Relaxed structures from a DFT study of cyclo[CH(SiI3)CHCHCHCH] adsorbed on Ni-terminated δ-Ni2Si(100) (axes b < a < c)

They can include metastable forms and reference structures, such as a clean host or a free molecule. Learned potentials proposed many of the starting structures, and made any amorphous part.

A slab (C5H5I3Ni48Si25), relaxed in rev-vdW-DF2 with the first 32 atoms held:
86
Lattice="10.2355 0 0 -0.551 10.2207 0 0 0 25" pbc="T T F"
Ni 0.311 1.679 6
Ni 7.85 4.234 6
Ni 5.154 6.789 6
Ni 2.457 9.344 6
Ni 4.737 0.949 6.646
Ni 2.041 3.504 6.646
Ni 9.58 6.059 6.646
Ni 6.883 8.614 6.646
Si 9.008 0.055 6.872
Si 6.311 2.61 6.872
Si 3.615 5.165 6.872
Si 0.918 7.72 6.872
Si 2.542 1.332 7.232
Si -0.155 3.887 7.232
Si 7.384 6.443 7.232
Si 4.687 8.998 7.232
Ni 8.507 2.226 7.459
Ni 5.81 4.782 7.459
Ni 3.114 7.337 7.459
Ni 0.417 9.892 7.459
Ni 6.777 0.401 8.104
Ni 4.081 2.956 8.104
Ni 1.384 5.511 8.104
Ni 8.923 8.067 8.104
Ni 0.762 2.154 8.508
Ni 8.3 4.709 8.508
Ni 5.604 7.264 8.508
Ni 2.907 9.819 8.508
Ni 9.268 0.329 9.154
Ni 6.571 2.884 9.154
Ni 3.874 5.439 9.154
Ni 1.178 7.994 9.154
Si 2.298 3.775 9.237
Si 5.011 1.215 9.338
Si 9.831 6.347 9.338
Si 7.141 8.887 9.345
Si 8.75 2.476 9.754
Si 6.045 5.02 9.79
Si 3.339 7.584 9.79
Si 0.653 10.148 9.754
Ni 2.788 1.571 9.864
Ni 0.071 4.146 9.864
Ni 7.624 6.698 9.939
Ni 4.929 9.251 9.939
Ni 7.237 0.919 10.59
Ni 4.502 3.36 10.572
Ni 1.764 5.953 10.572
Ni 9.415 8.554 10.59
Ni 5.187 6.824 11.047
Ni 0.264 1.629 11.107
Ni 7.871 4.189 11.065
Ni 2.411 9.363 11.065
Ni 1.986 3.446 11.405
Ni 4.694 0.918 11.571
Ni 9.551 6.014 11.571
Ni 6.855 8.585 11.573
Si 3.55 5.096 12.008
Si 2.511 1.297 12.144
Si -0.188 3.855 12.143
Si 8.393 10.207 12.092
Si 6.202 2.531 12.194
Ni 5.774 4.745 12.232
Ni 3.079 7.298 12.233
Si 0.846 7.607 12.193
Si 7.361 6.408 12.274
Si 4.655 8.973 12.274
Ni 8.476 2.209 12.548
Ni 0.401 9.86 12.547
Ni 6.728 0.344 12.913
Ni 8.869 8.014 12.913
Ni 3.92 2.979 12.984
Ni 1.415 5.352 12.984
H 0.938 2.342 13.869
C 2.909 2.666 14.772
C 1.397 2.825 14.763
C 3.491 3.955 14.819
C 1.159 4.326 14.773
C 2.415 4.976 14.82
H 3.39 1.769 15.17
I 8.229 2.129 15.153
H 4.482 4.175 15.219
H 0.238 4.76 15.171
H 2.583 5.976 15.219
I 0.336 9.61 15.153
Si 0.4 1.773 15.975
I 0.753 2.144 18.391

A slab (C5H5I3Ni48Si25), relaxed in rev-vdW-DF2 with the first 32 atoms held:
86
Lattice="10.2355 0 0 -0.551 10.2207 0 0 0 25" pbc="T T F"
Ni 0.311 1.679 6
Ni 7.85 4.234 6
Ni 5.154 6.789 6
Ni 2.457 9.344 6
Ni 4.737 0.949 6.646
Ni 2.041 3.504 6.646
Ni 9.58 6.059 6.646
Ni 6.883 8.614 6.646
Si 9.008 0.055 6.872
Si 6.311 2.61 6.872
Si 3.615 5.165 6.872
Si 0.918 7.72 6.872
Si 2.542 1.332 7.232
Si -0.155 3.887 7.232
Si 7.384 6.443 7.232
Si 4.687 8.998 7.232
Ni 8.507 2.226 7.459
Ni 5.81 4.782 7.459
Ni 3.114 7.337 7.459
Ni 0.417 9.892 7.459
Ni 6.777 0.401 8.104
Ni 4.081 2.956 8.104
Ni 1.384 5.511 8.104
Ni 8.923 8.067 8.104
Ni 0.762 2.154 8.508
Ni 8.3 4.709 8.508
Ni 5.604 7.264 8.508
Ni 2.907 9.819 8.508
Ni 9.268 0.329 9.154
Ni 6.571 2.884 9.154
Ni 3.874 5.439 9.154
Ni 1.178 7.994 9.154
Si 4.984 1.209 9.292
Si 2.305 3.774 9.346
Si 9.847 6.342 9.321
Si 7.139 8.893 9.346
Si 8.757 2.478 9.744
Si 6.048 5.045 9.744
Si 3.336 7.569 9.806
Si 0.637 10.127 9.806
Ni 2.775 1.576 9.927
Ni 0.096 4.141 9.882
Ni 7.624 6.706 9.882
Ni 4.918 9.243 9.927
Ni 7.289 0.83 10.561
Ni 4.481 3.491 10.561
Ni 1.791 5.931 10.603
Ni 9.32 8.495 10.603
Ni 7.869 4.254 11.014
Ni 0.276 1.712 11.076
Ni 5.189 6.755 11.076
Ni 2.487 9.376 11.053
Ni 4.715 0.925 11.514
Ni 9.552 6.029 11.537
Ni 2.075 3.44 11.592
Ni 6.817 8.645 11.592
Si 6.31 2.609 11.745
Si -0.139 3.845 12.149
Si 7.341 6.456 12.149
Si 3.556 5.079 12.246
Ni 3.091 7.306 12.243
Ni 0.388 9.867 12.243
Si 8.374 10.212 12.246
Si 2.566 1.302 12.275
Si 0.843 7.641 12.275
Si 4.656 9.02 12.275
Ni 8.471 2.243 12.505
Ni 5.829 4.747 12.505
Ni 6.682 0.57 12.957
Ni 4.254 2.87 12.957
Ni 1.322 5.441 12.991
Ni 8.856 8.001 12.991
H 8.317 4.727 13.774
C 8.032 2.674 14.473
C 6.283 4.332 14.473
C 6.746 2.022 14.624
C 5.7 3.013 14.624
C 7.792 4.173 14.58
H 8.925 2.219 14.92
H 5.781 5.199 14.92
H 6.611 1.013 15.056
H 4.7 2.824 15.056
I 0.995 4.892 15.468
I 8.326 7.645 15.468
Si 8.708 5.139 15.954
I 8.185 4.587 18.303

A slab (C5H5I3Ni48Si25), relaxed in rev-vdW-DF2 with the first 32 atoms held:
86
Lattice="10.2355 0 0 -0.551 10.2207 0 0 0 25" pbc="T T F"
Ni 0.311 1.679 6
Ni 7.85 4.234 6
Ni 5.154 6.789 6
Ni 2.457 9.344 6
Ni 4.737 0.949 6.646
Ni 2.041 3.504 6.646
Ni 9.58 6.059 6.646
Ni 6.883 8.614 6.646
Si 9.008 0.055 6.872
Si 6.311 2.61 6.872
Si 3.615 5.165 6.872
Si 0.918 7.72 6.872
Si 2.542 1.332 7.232
Si -0.155 3.887 7.232
Si 7.384 6.443 7.232
Si 4.687 8.998 7.232
Ni 8.507 2.226 7.459
Ni 5.81 4.782 7.459
Ni 3.114 7.337 7.459
Ni 0.417 9.892 7.459
Ni 6.777 0.401 8.104
Ni 4.081 2.956 8.104
Ni 1.384 5.511 8.104
Ni 8.923 8.067 8.104
Ni 0.762 2.154 8.508
Ni 8.3 4.709 8.508
Ni 5.604 7.264 8.508
Ni 2.907 9.819 8.508
Ni 9.268 0.329 9.154
Ni 6.571 2.884 9.154
Ni 3.874 5.439 9.154
Ni 1.178 7.994 9.154
Si 4.984 1.21 9.3
Si 2.306 3.778 9.337
Si 9.848 6.342 9.331
Si 7.142 8.894 9.337
Si 8.764 2.49 9.72
Si 6.059 5.053 9.72
Si 3.344 7.566 9.809
Si 0.633 10.134 9.809
Ni 2.773 1.583 9.924
Ni 0.095 4.14 9.897
Ni 7.623 6.706 9.897
Ni 4.925 9.242 9.924
Ni 7.315 0.859 10.566
Ni 4.51 3.518 10.566
Ni 1.784 5.939 10.596
Ni 9.328 8.489 10.596
Ni 7.831 4.214 11.014
Ni 2.481 9.37 11.048
Ni 0.213 1.702 11.11
Ni 5.183 6.692 11.11
Ni 4.695 0.904 11.52
Ni 9.527 6.003 11.548
Ni 2.044 3.451 11.572
Ni 6.83 8.615 11.572
Si 6.26 2.556 11.797
Si 8.924 0.01 12.238
Si -0.166 3.829 12.171
Si 3.575 5.079 12.239
Si 7.327 6.428 12.171
Ni 3.083 7.303 12.241
Si 0.832 7.629 12.233
Ni 0.386 9.859 12.241
Si 2.536 1.31 12.27
Si 4.666 8.99 12.27
Ni 8.417 2.283 12.621
Ni 5.871 4.695 12.621
Ni 6.698 0.457 12.915
Ni 4.141 2.88 12.915
Ni 1.331 5.439 12.975
Ni 8.854 8.01 12.975
H 8.638 5.066 13.86
C 7.09 2.341 14.356
C 6 3.374 14.357
C 8.35 3.01 14.523
C 6.601 4.669 14.524
C 8.099 4.497 14.666
H 6.883 1.348 14.81
H 5.019 3.115 14.811
H 9.206 2.53 15.006
H 6.075 5.498 15.006
I 1.234 5.129 15.499
I 8.55 7.897 15.499
Si 8.995 5.442 16.034
I 8.448 4.866 18.365

A slab (C5H5I3Ni48Si25), relaxed in rev-vdW-DF2 with the first 32 atoms held:
86
Lattice="10.2355 0 0 -0.551 10.2207 0 0 0 25" pbc="T T F"
Ni 0.311 1.679 6
Ni 7.85 4.234 6
Ni 5.154 6.789 6
Ni 2.457 9.344 6
Ni 4.737 0.949 6.646
Ni 2.041 3.504 6.646
Ni 9.58 6.059 6.646
Ni 6.883 8.614 6.646
Si 9.008 0.055 6.872
Si 6.311 2.61 6.872
Si 3.615 5.165 6.872
Si 0.918 7.72 6.872
Si 2.542 1.332 7.232
Si -0.155 3.887 7.232
Si 7.384 6.443 7.232
Si 4.687 8.998 7.232
Ni 8.507 2.226 7.459
Ni 5.81 4.782 7.459
Ni 3.114 7.337 7.459
Ni 0.417 9.892 7.459
Ni 6.777 0.401 8.104
Ni 4.081 2.956 8.104
Ni 1.384 5.511 8.104
Ni 8.923 8.067 8.104
Ni 0.762 2.154 8.508
Ni 8.3 4.709 8.508
Ni 5.604 7.264 8.508
Ni 2.907 9.819 8.508
Ni 9.268 0.329 9.154
Ni 6.571 2.884 9.154
Ni 3.874 5.439 9.154
Ni 1.178 7.994 9.154
Si 4.994 1.226 9.335
Si 2.3 3.777 9.338
Si 9.848 6.33 9.322
Si 7.144 8.896 9.322
Si 3.364 7.603 9.696
Si 8.739 2.468 9.79
Si 6.033 5.031 9.795
Si 0.646 10.117 9.805
Ni 2.768 1.571 9.927
Ni 0.097 4.151 9.923
Ni 7.622 6.691 9.886
Ni 4.922 9.25 9.905
Ni 4.506 3.385 10.524
Ni 7.176 0.836 10.572
Ni 1.902 6.058 10.619
Ni 9.313 8.494 10.587
Ni 0.352 1.714 11.041
Ni 7.892 4.278 11.041
Ni 5.04 6.815 11.093
Ni 2.489 9.227 11.098
Ni 9.578 6.044 11.547
Ni 6.835 8.556 11.538
Ni 4.675 0.898 11.557
Ni 2.012 3.487 11.565
Ni 8.481 2.201 12.211
Si 6.229 2.521 12.2
Ni 5.783 4.744 12.221
Si 3.547 5.128 12.153
Si 7.369 6.403 12.172
Si 0.879 7.65 12.202
Si 4.643 8.967 12.203
Ni 0.387 9.861 12.225
Si 8.377 10.188 12.188
Si 2.509 1.308 12.262
Si -0.171 3.876 12.254
Ni 3.112 7.327 12.816
Ni 6.739 0.35 12.941
Ni 4.027 2.928 12.86
Ni 1.349 5.467 12.923
Ni 8.871 8.006 12.977
H 5.949 7.341 14.049
C 3.904 7.924 14.629
H 3.687 8.982 14.794
C 2.935 6.908 14.906
C 5.272 7.34 14.934
H 1.907 7.129 15.203
C 3.648 5.715 15.367
C 4.987 5.939 15.375
I 6.709 0.57 15.45
I 8.77 7.722 15.506
H 3.16 4.775 15.627
H 5.764 5.208 15.599
Si 6.366 8.358 16.108
I 5.915 8.021 18.503

A slab (C5H5I3Ni48Si25), relaxed in rev-vdW-DF2 with the first 32 atoms held:
86
Lattice="10.2355 0 0 -0.551 10.2207 0 0 0 25" pbc="T T F"
Ni 0.311 1.679 6
Ni 7.85 4.234 6
Ni 5.154 6.789 6
Ni 2.457 9.344 6
Ni 4.737 0.949 6.646
Ni 2.041 3.504 6.646
Ni 9.58 6.059 6.646
Ni 6.883 8.614 6.646
Si 9.008 0.055 6.872
Si 6.311 2.61 6.872
Si 3.615 5.165 6.872
Si 0.918 7.72 6.872
Si 2.542 1.332 7.232
Si -0.155 3.887 7.232
Si 7.384 6.443 7.232
Si 4.687 8.998 7.232
Ni 8.507 2.226 7.459
Ni 5.81 4.782 7.459
Ni 3.114 7.337 7.459
Ni 0.417 9.892 7.459
Ni 6.777 0.401 8.104
Ni 4.081 2.956 8.104
Ni 1.384 5.511 8.104
Ni 8.923 8.067 8.104
Ni 0.762 2.154 8.508
Ni 8.3 4.709 8.508
Ni 5.604 7.264 8.508
Ni 2.907 9.819 8.508
Ni 9.268 0.329 9.154
Ni 6.571 2.884 9.154
Ni 3.874 5.439 9.154
Ni 1.178 7.994 9.154
Si 5.005 1.211 9.321
Si 2.299 3.774 9.311
Si 9.832 6.337 9.33
Si 7.139 8.887 9.353
Si 3.358 7.599 9.708
Si 8.748 2.475 9.784
Si 6.034 5.027 9.789
Si 0.649 10.133 9.791
Ni 2.779 1.571 9.903
Ni 0.1 4.156 9.925
Ni 7.61 6.687 9.936
Ni 4.926 9.239 9.939
Ni 7.215 0.838 10.533
Ni 9.31 8.533 10.52
Ni 4.51 3.347 10.56
Ni 1.849 6.049 10.645
Ni 0.364 1.743 11.042
Ni 7.904 4.276 11.041
Ni 5.069 6.837 11.077
Ni 2.493 9.264 11.082
Ni 4.693 0.892 11.538
Ni 2.035 3.499 11.542
Ni 9.577 6.026 11.561
Ni 6.846 8.566 11.588
Si 3.568 5.139 11.983
Si 0.863 7.68 12.092
Si 2.523 1.313 12.219
Ni 8.497 2.193 12.225
Si 6.258 2.53 12.159
Ni 5.794 4.75 12.186
Ni 0.374 9.884 12.204
Si -0.147 3.876 12.261
Si 7.372 6.414 12.27
Si 4.661 8.968 12.267
Si 8.371 10.189 12.297
Ni 3.1 7.363 12.73
Ni 6.724 0.368 12.876
Ni 4.073 2.897 12.94
Ni 8.906 8.016 12.868
Ni 1.37 5.471 13.021
H 4.232 5.033 14.214
C 2.325 7.519 14.738
C 3.647 7.039 14.772
C 2.146 5.192 14.938
C 1.395 6.386 14.887
H 2.024 8.561 14.85
C 3.614 5.559 14.996
H 4.533 7.645 14.963
H 0.354 6.5 15.19
H 1.765 4.238 15.304
I 4.383 2.345 15.453
I 6.913 5.447 16.247
Si 4.561 4.726 16.396
I 3.625 4.906 18.655
